Relaxed structures from a DFT study of these cases:
- tetrakis(dimethylamido)hafnium adsorbed on a full inhibitor layer of methanesulfonic acid (bound by MeSO3H → CH3SO3* + ½ H2; 6.1 per nm²) on bare W(110)
- the reaction Hf(NMe2)4 → C8H23HfN4* + H* (by C-H scission; Hf(NMe2)4 = tetrakis(dimethylamido)hafnium) at a full inhibitor layer of methanesulfonic acid (bound by MeSO3H → CH3SO3* + ½ H2; 6.1 per nm²) on bare W(110)
- the reaction Hf(NMe2)4 → Hf(NMe2)3* + NMe2* (Hf(NMe2)4 = tetrakis(dimethylamido)hafnium) at a full inhibitor layer of methanesulfonic acid (bound by MeSO3H → CH3SO3* + ½ H2; 6.1 per nm²) on bare W(110)
- the reaction [CH3O3S]* + Hf(NMe2)4 → NMe2* + [CH3O3S]Hf(NMe2)3* (Hf(NMe2)4 = tetrakis(dimethylamido)hafnium) at a full inhibitor layer of methanesulfonic acid (bound by MeSO3H → CH3SO3* + ½ H2; 6.1 per nm²) on bare W(110)
- tetrakis(dimethylamido)hafnium adsorbed on a full inhibitor layer of methanesulfonic acid (bound by MeSO3H → CH3SO3* + ½ H2; 6.1 per nm²), less one molecule per cell, on bare W(110)
- the reaction Hf(NMe2)4 → C8H23HfN4* + H* (by C-H scission; Hf(NMe2)4 = tetrakis(dimethylamido)hafnium) at a full inhibitor layer of methanesulfonic acid (bound by MeSO3H → CH3SO3* + ½ H2; 6.1 per nm²), less one molecule per cell, on bare W(110)
- the reaction [CH3O3S]* + Hf(NMe2)4 → NMe2* + [CH3O3S]Hf(NMe2)3* (Hf(NMe2)4 = tetrakis(dimethylamido)hafnium) at a full inhibitor layer of methanesulfonic acid (bound by MeSO3H → CH3SO3* + ½ H2; 6.1 per nm²), less one molecule per cell, on bare W(110)
- the reaction Hf(NMe2)4 → Hf(NMe2)3* + NMe2* (Hf(NMe2)4 = tetrakis(dimethylamido)hafnium) at a full inhibitor layer of methanesulfonic acid (bound by MeSO3H → CH3SO3* + ½ H2; 6.1 per nm²), less one molecule per cell, on bare W(110)

They can include metastable forms and reference structures, such as a clean host or a free molecule. Learned potentials proposed many of the starting structures, and made any amorphous part.

A slab (C8H24O24S8W84), relaxed in r2SCAN+rVV10 with the first 42 atoms held:
148
Lattice="12.9382 0 0 -5.9863 11.47 0 0 0 25" pbc="T T F"
W 3.862 0.273 6
W 11.586 0.819 6
W 6.373 1.365 6
W 1.159 1.912 6
W 8.883 2.458 6
W 3.669 3.004 6
W -1.545 3.55 6
W 6.179 4.096 6
W 0.965 4.643 6
W 8.69 5.189 6
W 3.476 5.735 6
W -1.738 6.281 6
W 5.986 6.827 6
W 0.772 7.374 6
W 8.497 7.92 6
W 3.283 8.466 6
W -1.931 9.012 6
W 5.793 9.558 6
W 0.579 10.104 6
W -4.635 10.651 6
W 3.09 11.197 6
W 0 0 8.235
W 7.724 0.546 8.235
W 2.51 1.092 8.235
W 10.235 1.639 8.235
W 5.021 2.185 8.235
W -0.193 2.731 8.235
W 7.531 3.277 8.235
W 2.317 3.823 8.235
W 10.042 4.37 8.235
W 4.828 4.916 8.235
W -0.386 5.462 8.235
W 7.338 6.008 8.235
W 2.124 6.554 8.235
W -3.09 7.101 8.235
W 4.635 7.647 8.235
W -0.579 8.193 8.235
W 7.145 8.739 8.235
W 1.931 9.285 8.235
W -3.283 9.832 8.235
W 4.441 10.378 8.235
W -0.772 10.924 8.235
W 3.675 2.997 10.448
W 3.264 8.46 10.448
W 3.866 0.27 10.459
W 11.588 0.831 10.451
W 6.381 1.363 10.488
W 1.16 1.912 10.474
W 8.885 2.458 10.492
W -1.543 3.557 10.472
W 6.185 4.089 10.461
W 0.965 4.646 10.475
W 8.695 5.195 10.468
W 3.481 5.736 10.461
W -1.733 6.294 10.482
W 5.983 6.829 10.476
W 0.757 7.365 10.468
W 8.496 7.92 10.476
W -1.928 9.005 10.479
W 5.777 9.559 10.454
W 0.577 10.089 10.476
W -4.639 10.652 10.46
W 3.1 11.209 10.458
W 2.326 3.826 12.635
W 4.817 4.869 12.634
W 2.168 6.589 12.638
W 7.139 8.746 12.648
W 1.934 9.281 12.587
W -3.292 9.875 12.639
W 4.417 10.379 12.582
W 6.904 11.435 12.637
W 7.708 0.525 12.698
W 2.498 1.116 12.651
W 10.208 1.632 12.685
W 5.051 2.178 12.674
W -0.185 2.705 12.651
W 7.57 3.282 12.667
W 10.09 4.427 12.663
W -0.333 5.436 12.686
W 7.308 6.004 12.658
W -3.138 7.122 12.682
W 4.653 7.665 12.682
W -0.8 10.888 12.657
W -0.574 8.185 12.779
O 0.062 0.024 14.843
O 2.201 1.218 14.818
O 9.983 1.885 14.844
O 5.295 1.994 14.831
O 2.22 3.997 14.78
O 10.071 4.325 14.825
O 4.808 4.993 14.798
O 2.216 6.438 14.804
O 4.905 7.432 14.789
O -0.693 8.136 14.849
O 7.363 8.703 14.787
O -3.41 9.811 14.826
O -0.806 11.038 14.781
O 7.37 0.601 14.857
O 0.024 2.458 14.872
O 7.891 3.241 14.854
O 0.085 5.254 14.875
O 6.986 6.061 14.871
O -3.472 7.37 14.859
S 0.784 1.246 15.248
S 1.52 5.217 15.244
S -4.167 8.619 15.248
S 5.946 0.733 15.275
S 9.308 3.137 15.28
S 5.561 6.179 15.26
S -0.535 8.238 16.351
H -0.877 5.889 16.634
H -2.374 6.794 16.735
O 0.862 8.191 16.717
O -1.29 9.346 16.891
C 5.916 0.715 17.01
C 0.862 1.234 17.001
C 9.348 3.14 17.015
C 1.647 5.162 16.993
C 5.434 6.241 16.99
C -1.328 6.792 17.02
C -4.279 8.623 16.998
H 2.659 4.829 17.225
H 4.436 6.624 17.2
H 1.398 0.334 17.295
H 4.871 0.739 17.311
H 1.423 2.112 17.315
H 10.398 3.151 17.304
H 8.369 7.621 17.317
H 7.889 9.346 17.262
H 0.398 11.256 17.33
H -0.153 1.24 17.393
H 6.437 1.593 17.394
H 8.847 2.249 17.388
H 8.818 4.019 17.391
H 0.913 4.45 17.364
H 5.576 5.24 17.407
H 1.453 6.168 17.363
H 6.189 6.922 17.371
H -3.3 8.903 17.387
H -1.218 6.874 18.101
O 5.371 3.662 18.627
O 7.484 4.865 18.851
O 7.403 2.445 19.208
S 6.683 3.714 19.284
C 6.351 3.98 21.012
H 5.814 4.92 21.124
H 5.747 3.152 21.376
H 7.3 4.02 21.543

A slab (C16H48HfN4O24S8W84), relaxed in r2SCAN+rVV10 with the first 42 atoms held:
185
Lattice="12.9382 0 0 -5.9863 11.47 0 0 0 30" pbc="T T F"
W 3.862 0.273 6
W 11.586 0.819 6
W 6.373 1.365 6
W 1.159 1.912 6
W 8.883 2.458 6
W 3.669 3.004 6
W -1.545 3.55 6
W 6.179 4.096 6
W 0.965 4.643 6
W 8.69 5.189 6
W 3.476 5.735 6
W -1.738 6.281 6
W 5.986 6.827 6
W 0.772 7.374 6
W 8.497 7.92 6
W 3.283 8.466 6
W -1.931 9.012 6
W 5.793 9.558 6
W 0.579 10.104 6
W -4.635 10.651 6
W 3.09 11.197 6
W 0 0 8.235
W 7.724 0.546 8.235
W 2.51 1.092 8.235
W 10.235 1.639 8.235
W 5.021 2.185 8.235
W -0.193 2.731 8.235
W 7.531 3.277 8.235
W 2.317 3.823 8.235
W 10.042 4.37 8.235
W 4.828 4.916 8.235
W -0.386 5.462 8.235
W 7.338 6.008 8.235
W 2.124 6.554 8.235
W -3.09 7.101 8.235
W 4.635 7.647 8.235
W -0.579 8.193 8.235
W 7.145 8.739 8.235
W 1.931 9.285 8.235
W -3.283 9.832 8.235
W 4.441 10.378 8.235
W -0.772 10.924 8.235
W 3.674 2.99 10.448
W 3.865 0.268 10.462
W 11.589 0.833 10.45
W 6.381 1.356 10.484
W 1.169 1.924 10.463
W 8.889 2.457 10.492
W -1.544 3.56 10.473
W 6.186 4.089 10.46
W 0.961 4.643 10.477
W 8.694 5.198 10.466
W 3.481 5.733 10.461
W -1.734 6.291 10.481
W 5.982 6.833 10.484
W 0.757 7.365 10.472
W 8.493 7.921 10.478
W 3.266 8.46 10.465
W -1.928 9.008 10.482
W 5.77 9.55 10.455
W 0.577 10.088 10.477
W -4.638 10.654 10.456
W 3.098 11.208 10.47
W 6.902 11.453 12.539
W 5.035 2.167 12.65
W 7.566 3.28 12.647
W 2.322 3.81 12.629
W 4.821 4.868 12.625
W 7.316 6.011 12.647
W 2.168 6.556 12.634
W 1.929 9.265 12.614
W -3.291 9.88 12.644
W 4.423 10.396 12.611
W 7.695 0.53 12.693
W 2.468 1.105 12.683
W 10.212 1.629 12.694
W -0.187 2.694 12.673
W 10.086 4.431 12.66
W -0.336 5.425 12.693
W -3.132 7.117 12.671
W 4.668 7.639 12.715
W 7.146 8.758 12.662
W -0.796 10.89 12.661
W -0.557 8.187 12.751
H 3.58 9.148 13.735
O 2.13 1.173 14.827
O 5.246 2.038 14.792
O -0.002 2.464 14.812
O 2.238 3.979 14.765
O 10.044 4.342 14.849
O 4.865 4.915 14.828
O 2.252 6.414 14.809
O -0.866 11.064 14.81
O 9.945 1.894 14.89
O 7.851 3.258 14.853
O 0.11 5.253 14.894
O 7.047 6.012 14.866
O -3.433 7.339 14.854
O 4.948 7.357 14.896
O -0.682 8.131 14.883
O 7.401 8.675 14.856
O -3.373 9.79 14.851
H 6.834 10.964 14.923
O 7.306 0.632 14.972
S 1.547 5.198 15.248
S 5.864 0.778 15.279
S 9.265 3.16 15.27
S 5.628 6.096 15.272
S -4.113 8.587 15.263
S 0.91 1.569 15.585
C -0.052 0.113 15.83
H 11.886 0.439 16.108
H 3.564 11.352 16.329
S -0.476 8.159 16.356
H 2.92 9.703 16.475
H -2.309 6.68 16.598
H -5.567 11.01 16.623
H -0.788 5.822 16.737
O 0.93 8.035 16.704
O 1.219 2.091 16.889
C 5.644 0.866 17.012
C 9.26 3.177 17.015
C 1.696 5.099 16.992
C 5.624 6.072 17.026
C -1.309 6.728 17.016
C -4.134 8.555 17.019
O -1.13 9.29 16.991
C 3.494 10.48 16.985
H 4.608 1.166 17.168
H 2.72 4.779 17.181
H 4.503 10.12 17.196
H 10.297 3.22 17.341
H 1.02 4.32 17.338
H 8.498 7.556 17.326
H 6.324 1.615 17.417
H 8.77 2.274 17.373
H 8.7 4.045 17.355
H 6.067 5.14 17.377
H 1.485 6.084 17.401
H 4.589 6.163 17.351
H 6.193 6.934 17.371
H -3.127 8.797 17.358
H -4.85 9.294 17.366
H -0.181 11.343 17.42
H 1.262 9.607 17.904
H -1.33 6.866 18.097
H 11.632 1.491 18.225
N 2.86 10.879 18.24
H 6.25 9.465 18.394
C 1.734 10.362 18.534
H -0.953 3.095 18.885
C -0.919 2.017 19.109
O 7.077 3.752 19.097
H 4.124 8.317 19.05
H 0.14 1.741 19.195
H 6.776 10.886 19.325
C 6.267 9.923 19.402
H 1.236 10.678 19.453
O 8.128 1.644 19.672
N 4.939 10.073 19.936
C 4.288 8.786 20.039
H 6.889 9.262 20.028
Hf 9.776 0.325 20.118
S 7.172 2.73 20.117
N 11.259 1.677 20.29
H 3.313 8.877 20.527
O 5.933 2.151 20.567
H 4.885 8.08 20.634
H 8.943 3.86 21.187
H -1.186 3.4 21.409
C -1.157 2.303 21.484
C 7.988 3.454 21.516
H 6.977 0.301 21.682
H -0.11 2.019 21.666
H 7.347 4.243 21.903
N 3.046 11.376 21.957
H 8.141 2.678 22.265
H 11.193 2.012 22.357
C 1.671 11.334 22.413
H 1.35 10.3 22.614
H 4.976 10.832 22.604
C 3.943 10.818 22.955
H 3.686 9.774 23.19
H 7.531 0.421 23.353
H 3.891 11.388 23.893

A slab (C16H48HfN4O24S8W84), relaxed in r2SCAN+rVV10 with the first 42 atoms held:
185
Lattice="12.9382 0 0 -5.9863 11.47 0 0 0 30" pbc="T T F"
W 3.862 0.273 6
W 11.586 0.819 6
W 6.373 1.365 6
W 1.159 1.912 6
W 8.883 2.458 6
W 3.669 3.004 6
W -1.545 3.55 6
W 6.179 4.096 6
W 0.965 4.643 6
W 8.69 5.189 6
W 3.476 5.735 6
W -1.738 6.281 6
W 5.986 6.827 6
W 0.772 7.374 6
W 8.497 7.92 6
W 3.283 8.466 6
W -1.931 9.012 6
W 5.793 9.558 6
W 0.579 10.104 6
W -4.635 10.651 6
W 3.09 11.197 6
W 0 0 8.235
W 7.724 0.546 8.235
W 2.51 1.092 8.235
W 10.235 1.639 8.235
W 5.021 2.185 8.235
W -0.193 2.731 8.235
W 7.531 3.277 8.235
W 2.317 3.823 8.235
W 10.042 4.37 8.235
W 4.828 4.916 8.235
W -0.386 5.462 8.235
W 7.338 6.008 8.235
W 2.124 6.554 8.235
W -3.09 7.101 8.235
W 4.635 7.647 8.235
W -0.579 8.193 8.235
W 7.145 8.739 8.235
W 1.931 9.285 8.235
W -3.283 9.832 8.235
W 4.441 10.378 8.235
W -0.772 10.924 8.235
W 3.677 2.997 10.443
W 3.863 0.271 10.462
W 11.588 0.833 10.455
W 6.377 1.359 10.485
W 1.165 1.918 10.469
W 8.882 2.458 10.488
W -1.546 3.56 10.472
W 6.18 4.088 10.464
W 0.966 4.647 10.472
W 8.691 5.197 10.466
W 3.478 5.733 10.469
W -1.735 6.292 10.482
W 5.98 6.834 10.486
W 0.762 7.364 10.474
W 8.495 7.919 10.475
W 3.27 8.459 10.467
W -1.919 9 10.473
W 5.778 9.562 10.462
W 0.581 10.089 10.475
W -4.647 10.644 10.452
W 3.104 11.209 10.467
W 2.491 1.108 12.606
W -0.224 2.738 12.638
W 7.547 3.285 12.645
W 2.313 3.789 12.646
W 4.811 4.861 12.629
W 7.313 6.024 12.645
W 2.169 6.543 12.646
W 1.943 9.264 12.609
W -3.258 9.845 12.608
W 4.454 10.409 12.613
W -0.783 10.884 12.648
W 6.947 11.443 12.608
W 7.703 0.538 12.686
W 10.193 1.638 12.687
W 5.016 2.158 12.672
W 10.069 4.435 12.654
W -0.34 5.436 12.692
W -3.132 7.114 12.681
W 4.675 7.646 12.71
W 7.155 8.762 12.667
W -0.542 8.177 12.757
H 3.567 9.191 13.74
O 1.118 0.495 14.483
O 5.263 1.987 14.841
O 2.182 3.918 14.772
O 10.022 4.358 14.846
O 4.856 4.928 14.839
O 2.247 6.356 14.838
O -3.299 9.807 14.8
O -0.803 11.015 14.804
O 7.358 0.621 14.909
O 9.892 1.912 14.899
O -0.214 2.504 14.857
O 7.815 3.289 14.86
O 0.078 5.24 14.885
O 7.034 6.047 14.88
O -3.463 7.373 14.898
O 4.932 7.379 14.892
O -0.673 8.133 14.892
O 7.418 8.781 14.852
S 1.511 5.15 15.249
S 5.923 0.73 15.272
S 9.232 3.184 15.268
S 5.611 6.119 15.265
S -4.095 8.66 15.259
H 11.415 0.126 15.376
S 0.456 1.369 15.531
C 12.13 0.327 16.176
S -0.465 8.156 16.367
H 6.619 10.872 16.5
O 1.353 1.73 16.591
H -0.928 5.826 16.616
H -2.376 6.807 16.736
O 0.937 7.991 16.715
H 2.472 10.063 16.745
C 5.828 0.749 17.016
H 11.662 0.831 17.02
C 9.225 3.23 17.02
C 1.619 5.002 16.994
C 5.589 6.106 17.023
C -1.333 6.744 17.023
C -4.131 8.749 17.013
O -1.091 9.299 17.005
H 9.203 0.176 17.112
H 4.204 10.194 17.12
H 2.65 4.721 17.204
H 4.772 0.787 17.277
H 0.961 4.186 17.289
H 8.8 4.186 17.321
H 4.554 6.221 17.34
H -4.749 9.603 17.282
H 6.348 1.631 17.382
H 8.629 2.405 17.401
H 10.254 3.14 17.365
H 6.002 5.157 17.362
H 1.354 5.958 17.436
H 6.181 6.948 17.373
H 8.377 7.824 17.393
H -3.106 8.902 17.353
C 3.211 10.583 17.358
H 0.28 11.299 17.393
H -1.214 6.8 18.105
H -0.326 2.295 18.442
H 1.326 9.219 18.387
H 0.783 0.174 18.53
H 4.882 8.866 18.726
N 2.961 10.415 18.789
C 1.965 9.702 19.127
C -0.701 2.08 19.453
H 7.078 10.323 19.538
C -5.69 11.399 19.483
N 11.985 0.66 19.64
H 11.337 2.666 19.63
O 9.24 1.783 19.738
H 6.163 8.083 19.661
C 5.119 8.441 19.703
O 6.78 1.87 19.846
H 4.487 7.548 19.838
H 0.08 2.436 20.146
H 1.761 9.567 20.186
H 1.016 0.195 20.274
Hf 4.333 11.356 20.54
S 8.003 1.638 20.558
N 4.948 9.401 20.771
O 8.13 0.305 21.205
H 8.092 3.821 21.408
C 8.134 2.83 21.855
H 6.495 8.553 21.94
H -0.288 1.194 22.043
C 5.428 8.817 22.01
H 4.886 7.89 22.253
H 9.082 2.662 22.363
N 10.715 0.482 22.472
H 7.294 2.683 22.531
H 5.306 9.511 22.839
C 12.003 0.999 22.897
H 2.933 11.302 23.363
H 11.891 1.937 23.464
C 9.888 0.246 23.638
H 12.522 0.29 23.561
H 9.713 1.175 24.207
H 4.388 11.018 24.338

A slab (C8H24O24S8W84), relaxed in r2SCAN+rVV10 with the first 42 atoms held:
148
Lattice="12.9382 0 0 -5.9863 11.47 0 0 0 25" pbc="T T F"
W 3.862 0.273 6
W 11.586 0.819 6
W 6.373 1.365 6
W 1.159 1.912 6
W 8.883 2.458 6
W 3.669 3.004 6
W -1.545 3.55 6
W 6.179 4.096 6
W 0.965 4.643 6
W 8.69 5.189 6
W 3.476 5.735 6
W -1.738 6.281 6
W 5.986 6.827 6
W 0.772 7.374 6
W 8.497 7.92 6
W 3.283 8.466 6
W -1.931 9.012 6
W 5.793 9.558 6
W 0.579 10.104 6
W -4.635 10.651 6
W 3.09 11.197 6
W 0 0 8.235
W 7.724 0.546 8.235
W 2.51 1.092 8.235
W 10.235 1.639 8.235
W 5.021 2.185 8.235
W -0.193 2.731 8.235
W 7.531 3.277 8.235
W 2.317 3.823 8.235
W 10.042 4.37 8.235
W 4.828 4.916 8.235
W -0.386 5.462 8.235
W 7.338 6.008 8.235
W 2.124 6.554 8.235
W -3.09 7.101 8.235
W 4.635 7.647 8.235
W -0.579 8.193 8.235
W 7.145 8.739 8.235
W 1.931 9.285 8.235
W -3.283 9.832 8.235
W 4.441 10.378 8.235
W -0.772 10.924 8.235
W 3.677 2.999 10.445
W 3.863 0.275 10.467
W 11.589 0.831 10.457
W 6.377 1.361 10.49
W 1.166 1.917 10.472
W 8.882 2.456 10.49
W -1.545 3.558 10.467
W 6.179 4.086 10.466
W 0.968 4.647 10.473
W 8.689 5.197 10.462
W 3.479 5.734 10.47
W -1.733 6.297 10.477
W 5.981 6.833 10.481
W 0.762 7.363 10.469
W 8.494 7.921 10.473
W 3.269 8.46 10.459
W -1.923 9.003 10.469
W 5.777 9.56 10.458
W 0.582 10.09 10.477
W -4.648 10.646 10.453
W 3.106 11.21 10.461
W 2.487 1.11 12.618
W -0.223 2.737 12.641
W 2.314 3.797 12.65
W 10.071 4.435 12.641
W 4.81 4.86 12.634
W 7.306 6.022 12.645
W 1.95 9.278 12.586
W -3.263 9.848 12.609
W 4.452 10.398 12.596
W 6.953 11.445 12.613
W 7.714 0.532 12.698
W 10.19 1.639 12.699
W 5.025 2.162 12.695
W 7.549 3.284 12.659
W -0.334 5.445 12.684
W 2.177 6.572 12.651
W -3.135 7.122 12.681
W 4.665 7.675 12.693
W 7.151 8.762 12.668
W -0.786 10.879 12.656
W -0.558 8.172 12.782
O 1.069 0.491 14.477
O 7.395 0.611 14.839
O -0.247 2.507 14.812
O 7.841 3.31 14.839
O 2.173 3.937 14.763
O 10.035 4.38 14.776
O 4.84 4.972 14.827
O 2.233 6.37 14.815
O 4.915 7.421 14.841
O -0.688 8.113 14.827
O 7.417 8.785 14.825
O -3.308 9.812 14.781
O -0.761 11.005 14.774
O 9.909 1.947 14.874
O 5.295 1.957 14.851
O 0.069 5.252 14.856
O 7.014 6.079 14.862
O -3.468 7.381 14.878
S 1.497 5.168 15.246
S 5.977 0.703 15.284
S 9.258 3.216 15.276
S 5.591 6.169 15.254
S -4.101 8.666 15.254
H 11.397 0.075 15.398
S 0.4 1.377 15.536
C 12.081 0.355 16.2
S -0.476 8.184 16.334
O 1.312 1.766 16.565
H -0.923 5.845 16.613
H 6.59 10.943 16.6
H -2.372 6.824 16.749
O 0.921 8.06 16.651
O -1.17 9.319 16.894
C 5.977 0.655 17.014
H 11.547 0.873 17.001
C 9.287 3.356 17.001
C 1.597 5.048 16.988
C 5.551 6.192 17.006
C -1.322 6.769 17.009
C -4.149 8.752 17.002
H 8.966 4.374 17.221
H 2.617 4.739 17.204
H 4.941 0.553 17.331
H 10.306 3.177 17.339
H 0.913 4.261 17.302
H 4.51 6.299 17.307
H 6.115 7.059 17.341
H -3.127 8.915 17.345
H -4.779 9.599 17.267
H 0.599 11.274 17.332
H 6.437 1.568 17.388
H 5.983 5.262 17.371
H 1.365 6.025 17.407
H 8.369 7.821 17.377
H 8.635 2.62 17.486
H -1.18 6.843 18.087
O 2.517 10.802 18.488
O 10.321 0.969 18.648
S 8.99 0.554 19.11
O 8.016 1.658 19.057
C 9.185 0.196 20.843
H 3.922 10.86 20.948
H 2.233 11.363 21.243
H 9.541 1.094 21.345
